Relaxed structures from a DFT study of IrCl adsorbed on Ir(111) precovered with 9.7 O per nm²

They can include metastable forms and reference structures, such as a clean host or a free molecule. Learned potentials proposed many of the starting structures, and made any amorphous part.

A slab (ClIr97O10), relaxed in rev-vdW-DF2 with the first 64 atoms held:
108
Lattice="10.9144 0 0 -5.4572 9.4522 0 0 0 27.5" pbc="T T F"
Ir 1.364 0.788 6
Ir 4.093 0.788 6
Ir 6.822 0.788 6
Ir 9.55 0.788 6
Ir 0 3.151 6
Ir 2.729 3.151 6
Ir 5.457 3.151 6
Ir 8.186 3.151 6
Ir -1.364 5.514 6
Ir 1.364 5.514 6
Ir 4.093 5.514 6
Ir 6.822 5.514 6
Ir -2.729 7.877 6
Ir 0 7.877 6
Ir 2.729 7.877 6
Ir 5.457 7.877 6
Ir 0 0 8.228
Ir 2.729 0 8.228
Ir 5.457 0 8.228
Ir 8.186 0 8.228
Ir -1.364 2.363 8.228
Ir 1.364 2.363 8.228
Ir 4.093 2.363 8.228
Ir 6.822 2.363 8.228
Ir -2.729 4.726 8.228
Ir 0 4.726 8.228
Ir 2.729 4.726 8.228
Ir 5.457 4.726 8.228
Ir -4.093 7.089 8.228
Ir -1.364 7.089 8.228
Ir 1.364 7.089 8.228
Ir 4.093 7.089 8.228
Ir 0 1.575 10.456
Ir 2.729 1.575 10.456
Ir 5.457 1.575 10.456
Ir 8.186 1.575 10.456
Ir -1.364 3.938 10.456
Ir 1.364 3.938 10.456
Ir 4.093 3.938 10.456
Ir 6.822 3.938 10.456
Ir -2.729 6.301 10.456
Ir 0 6.301 10.456
Ir 2.729 6.301 10.456
Ir 5.457 6.301 10.456
Ir -4.093 8.665 10.456
Ir -1.364 8.665 10.456
Ir 1.364 8.665 10.456
Ir 4.093 8.665 10.456
Ir 1.364 0.788 12.684
Ir 4.093 0.788 12.684
Ir 6.822 0.788 12.684
Ir 9.55 0.788 12.684
Ir 0 3.151 12.684
Ir 2.729 3.151 12.684
Ir 5.457 3.151 12.684
Ir 8.186 3.151 12.684
Ir -1.364 5.514 12.684
Ir 1.364 5.514 12.684
Ir 4.093 5.514 12.684
Ir 6.822 5.514 12.684
Ir -2.729 7.877 12.684
Ir 0 7.877 12.684
Ir 2.729 7.877 12.684
Ir 5.457 7.877 12.684
Ir -1.359 2.368 14.923
Ir 1.367 2.361 14.93
Ir 4.1 2.363 14.917
Ir 6.828 2.352 14.927
Ir -0.015 4.735 14.905
Ir 2.733 4.72 14.852
Ir 5.481 4.732 14.915
Ir 8.178 4.736 14.898
Ir -4.086 7.09 14.944
Ir -1.352 7.096 14.932
Ir 1.386 7.095 14.91
Ir 4.09 7.09 14.921
Ir -5.454 9.449 14.857
Ir -2.73 9.429 14.916
Ir 0 9.45 14.856
Ir 2.731 9.432 14.912
Ir 8.23 1.608 17.115
Ir 1.354 3.929 17.095
Ir 4.111 3.925 17.094
Ir 6.826 3.908 17.123
Ir -1.383 3.96 17.123
Ir -0.004 6.25 17.131
Ir -2.698 6.324 17.136
Ir 0.006 1.643 17.179
Ir 5.447 1.621 17.161
Ir 2.742 1.689 17.156
Ir 2.741 6.306 17.208
Ir 5.504 6.255 17.158
Ir -4.06 8.641 17.187
Ir 1.413 8.624 17.208
Ir 4.07 8.626 17.209
Ir -1.38 8.657 17.183
O 1.399 0.838 18.416
O 4.075 0.833 18.436
O 6.842 0.847 18.402
O 9.564 0.834 18.445
O -0.015 7.822 18.44
O 1.344 5.414 18.455
O 4.137 5.407 18.45
O 5.5 7.825 18.458
O 7.028 3.811 19.107
O -2.515 6.178 19.118
Ir -2.223 4.427 19.577
Cl -0.498 3.444 20.57

A slab (ClIr97O10), relaxed in rev-vdW-DF2 with the first 64 atoms held:
108
Lattice="10.9144 0 0 -5.4572 9.4522 0 0 0 27.5" pbc="T T F"
Ir 1.364 0.788 6
Ir 4.093 0.788 6
Ir 6.822 0.788 6
Ir 9.55 0.788 6
Ir 0 3.151 6
Ir 2.729 3.151 6
Ir 5.457 3.151 6
Ir 8.186 3.151 6
Ir -1.364 5.514 6
Ir 1.364 5.514 6
Ir 4.093 5.514 6
Ir 6.822 5.514 6
Ir -2.729 7.877 6
Ir 0 7.877 6
Ir 2.729 7.877 6
Ir 5.457 7.877 6
Ir 0 0 8.228
Ir 2.729 0 8.228
Ir 5.457 0 8.228
Ir 8.186 0 8.228
Ir -1.364 2.363 8.228
Ir 1.364 2.363 8.228
Ir 4.093 2.363 8.228
Ir 6.822 2.363 8.228
Ir -2.729 4.726 8.228
Ir 0 4.726 8.228
Ir 2.729 4.726 8.228
Ir 5.457 4.726 8.228
Ir -4.093 7.089 8.228
Ir -1.364 7.089 8.228
Ir 1.364 7.089 8.228
Ir 4.093 7.089 8.228
Ir 0 1.575 10.456
Ir 2.729 1.575 10.456
Ir 5.457 1.575 10.456
Ir 8.186 1.575 10.456
Ir -1.364 3.938 10.456
Ir 1.364 3.938 10.456
Ir 4.093 3.938 10.456
Ir 6.822 3.938 10.456
Ir -2.729 6.301 10.456
Ir 0 6.301 10.456
Ir 2.729 6.301 10.456
Ir 5.457 6.301 10.456
Ir -4.093 8.665 10.456
Ir -1.364 8.665 10.456
Ir 1.364 8.665 10.456
Ir 4.093 8.665 10.456
Ir 1.364 0.788 12.684
Ir 4.093 0.788 12.684
Ir 6.822 0.788 12.684
Ir 9.55 0.788 12.684
Ir 0 3.151 12.684
Ir 2.729 3.151 12.684
Ir 5.457 3.151 12.684
Ir 8.186 3.151 12.684
Ir -1.364 5.514 12.684
Ir 1.364 5.514 12.684
Ir 4.093 5.514 12.684
Ir 6.822 5.514 12.684
Ir -2.729 7.877 12.684
Ir 0 7.877 12.684
Ir 2.729 7.877 12.684
Ir 5.457 7.877 12.684
Ir 2.731 4.728 14.85
Ir 5.459 0 14.851
Ir -1.365 2.363 14.921
Ir 1.363 2.361 14.936
Ir 4.1 2.363 14.925
Ir 6.824 2.362 14.943
Ir 0.007 4.726 14.924
Ir 5.463 4.72 14.941
Ir 8.182 4.722 14.868
Ir -1.355 7.09 14.927
Ir 1.38 7.098 14.916
Ir 4.082 7.095 14.917
Ir 6.824 7.082 14.921
Ir -2.727 9.441 14.936
Ir 2.73 9.433 14.914
Ir 5.456 9.451 14.854
Ir 8.205 1.618 17.137
Ir -1.358 3.934 17.099
Ir -2.724 6.296 17.094
Ir -0.038 6.264 17.149
Ir 5.501 6.284 17.138
Ir -0.034 1.61 17.172
Ir 2.728 1.571 17.169
Ir 5.489 1.594 17.161
Ir 1.311 3.936 17.18
Ir 4.122 3.942 17.166
Ir 6.795 3.918 17.182
Ir 2.733 6.342 17.207
Ir -4.075 8.605 17.177
Ir -1.381 8.596 17.18
Ir 1.407 8.637 17.213
Ir 4.063 8.638 17.212
O 1.343 0.765 18.407
O 4.114 0.764 18.411
O 6.856 0.838 18.442
O 2.728 3.165 18.422
O 4.158 5.502 18.444
O 9.534 0.835 18.465
O 1.322 5.502 18.458
O -0.019 7.827 18.458
O 5.496 7.826 18.466
O 6.845 3.939 19.204
Ir -2.487 4.866 19.158
Cl -1.245 5.593 20.817

A slab (ClIr97O10), relaxed in rev-vdW-DF2 with the first 64 atoms held:
108
Lattice="10.9144 0 0 -5.4572 9.4522 0 0 0 27.5" pbc="T T F"
Ir 1.364 0.788 6
Ir 4.093 0.788 6
Ir 6.822 0.788 6
Ir 9.55 0.788 6
Ir 0 3.151 6
Ir 2.729 3.151 6
Ir 5.457 3.151 6
Ir 8.186 3.151 6
Ir -1.364 5.514 6
Ir 1.364 5.514 6
Ir 4.093 5.514 6
Ir 6.822 5.514 6
Ir -2.729 7.877 6
Ir 0 7.877 6
Ir 2.729 7.877 6
Ir 5.457 7.877 6
Ir 0 0 8.228
Ir 2.729 0 8.228
Ir 5.457 0 8.228
Ir 8.186 0 8.228
Ir -1.364 2.363 8.228
Ir 1.364 2.363 8.228
Ir 4.093 2.363 8.228
Ir 6.822 2.363 8.228
Ir -2.729 4.726 8.228
Ir 0 4.726 8.228
Ir 2.729 4.726 8.228
Ir 5.457 4.726 8.228
Ir -4.093 7.089 8.228
Ir -1.364 7.089 8.228
Ir 1.364 7.089 8.228
Ir 4.093 7.089 8.228
Ir 0 1.575 10.456
Ir 2.729 1.575 10.456
Ir 5.457 1.575 10.456
Ir 8.186 1.575 10.456
Ir -1.364 3.938 10.456
Ir 1.364 3.938 10.456
Ir 4.093 3.938 10.456
Ir 6.822 3.938 10.456
Ir -2.729 6.301 10.456
Ir 0 6.301 10.456
Ir 2.729 6.301 10.456
Ir 5.457 6.301 10.456
Ir -4.093 8.665 10.456
Ir -1.364 8.665 10.456
Ir 1.364 8.665 10.456
Ir 4.093 8.665 10.456
Ir 1.364 0.788 12.684
Ir 4.093 0.788 12.684
Ir 6.822 0.788 12.684
Ir 9.55 0.788 12.684
Ir 0 3.151 12.684
Ir 2.729 3.151 12.684
Ir 5.457 3.151 12.684
Ir 8.186 3.151 12.684
Ir -1.364 5.514 12.684
Ir 1.364 5.514 12.684
Ir 4.093 5.514 12.684
Ir 6.822 5.514 12.684
Ir -2.729 7.877 12.684
Ir 0 7.877 12.684
Ir 2.729 7.877 12.684
Ir 5.457 7.877 12.684
Ir 1.362 2.37 14.935
Ir 4.103 2.37 14.93
Ir 6.835 2.365 14.892
Ir 9.543 2.37 14.9
Ir 0.005 4.721 14.933
Ir 2.733 4.722 14.859
Ir 5.461 4.721 14.943
Ir 8.176 4.735 14.898
Ir -1.34 7.081 14.916
Ir 1.386 7.097 14.91
Ir 4.09 7.091 14.923
Ir 6.823 7.077 14.926
Ir -5.446 9.445 14.875
Ir -2.725 9.445 14.885
Ir -0.006 9.444 14.878
Ir 2.733 9.431 14.914
Ir 2.729 1.508 17.136
Ir -0.015 1.603 17.09
Ir 5.488 1.575 17.078
Ir 8.211 1.612 17.136
Ir -1.384 3.945 17.133
Ir 6.819 3.907 17.137
Ir -2.691 6.29 17.112
Ir 0.005 6.257 17.127
Ir -1.401 8.687 17.147
Ir 1.325 3.897 17.198
Ir 4.136 3.89 17.19
Ir 2.745 6.332 17.214
Ir 5.511 6.282 17.154
Ir -4.034 8.672 17.156
Ir 1.416 8.658 17.206
Ir 4.076 8.658 17.204
O 6.795 0.859 18.445
O 2.733 3.069 18.432
O 4.166 5.475 18.447
O -0.046 7.86 18.407
O 5.532 7.876 18.435
O 2.732 0.008 18.545
O 9.613 0.857 18.456
O 1.332 5.484 18.464
O 7.038 3.824 19.119
O -2.509 6.187 19.091
Ir -2.213 4.44 19.584
Cl -0.517 3.425 20.59

A slab (ClIr97O10), relaxed in rev-vdW-DF2 with the first 64 atoms held:
108
Lattice="10.9144 0 0 -5.4572 9.4522 0 0 0 27.5" pbc="T T F"
Ir 1.364 0.788 6
Ir 4.093 0.788 6
Ir 6.822 0.788 6
Ir 9.55 0.788 6
Ir 0 3.151 6
Ir 2.729 3.151 6
Ir 5.457 3.151 6
Ir 8.186 3.151 6
Ir -1.364 5.514 6
Ir 1.364 5.514 6
Ir 4.093 5.514 6
Ir 6.822 5.514 6
Ir -2.729 7.877 6
Ir 0 7.877 6
Ir 2.729 7.877 6
Ir 5.457 7.877 6
Ir 0 0 8.228
Ir 2.729 0 8.228
Ir 5.457 0 8.228
Ir 8.186 0 8.228
Ir -1.364 2.363 8.228
Ir 1.364 2.363 8.228
Ir 4.093 2.363 8.228
Ir 6.822 2.363 8.228
Ir -2.729 4.726 8.228
Ir 0 4.726 8.228
Ir 2.729 4.726 8.228
Ir 5.457 4.726 8.228
Ir -4.093 7.089 8.228
Ir -1.364 7.089 8.228
Ir 1.364 7.089 8.228
Ir 4.093 7.089 8.228
Ir 0 1.575 10.456
Ir 2.729 1.575 10.456
Ir 5.457 1.575 10.456
Ir 8.186 1.575 10.456
Ir -1.364 3.938 10.456
Ir 1.364 3.938 10.456
Ir 4.093 3.938 10.456
Ir 6.822 3.938 10.456
Ir -2.729 6.301 10.456
Ir 0 6.301 10.456
Ir 2.729 6.301 10.456
Ir 5.457 6.301 10.456
Ir -4.093 8.665 10.456
Ir -1.364 8.665 10.456
Ir 1.364 8.665 10.456
Ir 4.093 8.665 10.456
Ir 1.364 0.788 12.684
Ir 4.093 0.788 12.684
Ir 6.822 0.788 12.684
Ir 9.55 0.788 12.684
Ir 0 3.151 12.684
Ir 2.729 3.151 12.684
Ir 5.457 3.151 12.684
Ir 8.186 3.151 12.684
Ir -1.364 5.514 12.684
Ir 1.364 5.514 12.684
Ir 4.093 5.514 12.684
Ir 6.822 5.514 12.684
Ir -2.729 7.877 12.684
Ir 0 7.877 12.684
Ir 2.729 7.877 12.684
Ir 5.457 7.877 12.684
Ir 0.004 0.02 14.883
Ir 5.457 0.002 14.854
Ir 1.365 2.357 14.936
Ir 4.112 2.373 14.912
Ir 9.529 2.369 14.906
Ir -2.721 4.711 14.899
Ir 0.001 4.723 14.927
Ir 2.717 4.716 14.884
Ir 5.459 4.721 14.936
Ir -1.356 7.09 14.924
Ir 1.378 7.097 14.912
Ir 4.084 7.097 14.907
Ir 6.819 7.068 14.892
Ir -2.727 9.442 14.915
Ir 2.731 9.432 14.91
Ir 6.819 2.355 14.953
Ir 2.678 1.48 17.147
Ir 8.185 1.599 17.149
Ir -2.73 6.311 17.076
Ir -0.04 6.299 17.141
Ir 5.51 6.298 17.13
Ir -4.075 8.647 17.09
Ir 0.02 1.53 17.156
Ir 5.445 1.584 17.181
Ir 1.366 3.945 17.195
Ir 4.14 3.934 17.161
Ir 6.783 3.907 17.188
Ir -1.42 3.956 17.168
Ir 2.756 6.37 17.187
Ir -1.425 8.619 17.187
Ir 4.081 8.627 17.181
Ir 1.401 8.651 17.21
O 9.556 0.78 18.442
O -0.044 3.117 18.43
O 2.77 3.082 18.396
O 4.165 5.516 18.445
O 1.352 5.555 18.429
O -0.044 7.854 18.446
O 4.052 0.754 18.454
O 6.835 0.824 18.459
O 5.564 7.878 18.45
O 6.781 3.887 19.211
Ir -2.654 4.967 19.196
Cl -1.461 5.852 20.812

A slab (Ir96O10), relaxed in rev-vdW-DF2 with the first 64 atoms held:
106
Lattice="10.9144 0 0 -5.4572 9.4522 0 0 0 27.5" pbc="T T F"
Ir 1.364 0.788 6
Ir 4.093 0.788 6
Ir 6.822 0.788 6
Ir 9.55 0.788 6
Ir 0 3.151 6
Ir 2.729 3.151 6
Ir 5.457 3.151 6
Ir 8.186 3.151 6
Ir -1.364 5.514 6
Ir 1.364 5.514 6
Ir 4.093 5.514 6
Ir 6.822 5.514 6
Ir -2.729 7.877 6
Ir 0 7.877 6
Ir 2.729 7.877 6
Ir 5.457 7.877 6
Ir 0 0 8.228
Ir 2.729 0 8.228
Ir 5.457 0 8.228
Ir 8.186 0 8.228
Ir -1.364 2.363 8.228
Ir 1.364 2.363 8.228
Ir 4.093 2.363 8.228
Ir 6.822 2.363 8.228
Ir -2.729 4.726 8.228
Ir 0 4.726 8.228
Ir 2.729 4.726 8.228
Ir 5.457 4.726 8.228
Ir -4.093 7.089 8.228
Ir -1.364 7.089 8.228
Ir 1.364 7.089 8.228
Ir 4.093 7.089 8.228
Ir 0 1.575 10.456
Ir 2.729 1.575 10.456
Ir 5.457 1.575 10.456
Ir 8.186 1.575 10.456
Ir -1.364 3.938 10.456
Ir 1.364 3.938 10.456
Ir 4.093 3.938 10.456
Ir 6.822 3.938 10.456
Ir -2.729 6.301 10.456
Ir 0 6.301 10.456
Ir 2.729 6.301 10.456
Ir 5.457 6.301 10.456
Ir -4.093 8.665 10.456
Ir -1.364 8.665 10.456
Ir 1.364 8.665 10.456
Ir 4.093 8.665 10.456
Ir 1.364 0.788 12.684
Ir 4.093 0.788 12.684
Ir 6.822 0.788 12.684
Ir 9.55 0.788 12.684
Ir 0 3.151 12.684
Ir 2.729 3.151 12.684
Ir 5.457 3.151 12.684
Ir 8.186 3.151 12.684
Ir -1.364 5.514 12.684
Ir 1.364 5.514 12.684
Ir 4.093 5.514 12.684
Ir 6.822 5.514 12.684
Ir -2.729 7.877 12.684
Ir 0 7.877 12.684
Ir 2.729 7.877 12.684
Ir 5.457 7.877 12.684
Ir 2.739 4.723 14.846
Ir 9.552 2.35 14.905
Ir 1.371 2.356 14.927
Ir 4.101 2.361 14.916
Ir 6.832 2.37 14.944
Ir -0.003 4.744 14.886
Ir 5.497 4.72 14.929
Ir 8.17 4.741 14.939
Ir 1.384 7.101 14.908
Ir 4.086 7.09 14.914
Ir -2.726 9.429 14.915
Ir -0.001 9.45 14.856
Ir 2.724 9.43 14.911
Ir 5.463 9.44 14.853
Ir -4.069 7.083 14.961
Ir -1.367 7.083 14.953
Ir 8.238 1.623 17.128
Ir -1.327 3.931 17.059
Ir 1.355 3.93 17.091
Ir 4.09 3.927 17.095
Ir -0.012 6.24 17.146
Ir 5.461 6.28 17.145
Ir 0.004 1.646 17.186
Ir 5.446 1.625 17.163
Ir 2.75 1.684 17.154
Ir 6.837 3.947 17.183
Ir -2.723 6.292 17.194
Ir 2.728 6.306 17.201
Ir 1.41 8.626 17.195
Ir 4.063 8.634 17.201
Ir -4.072 8.662 17.181
Ir -1.383 8.655 17.187
O 1.402 0.849 18.419
O 4.075 0.836 18.441
O 6.842 0.851 18.391
O 4.116 5.414 18.447
O -0.018 7.824 18.434
O 9.566 0.834 18.451
O 1.34 5.409 18.461
O 5.49 7.841 18.453
O 6.892 3.958 18.956
O -2.707 6.218 18.967
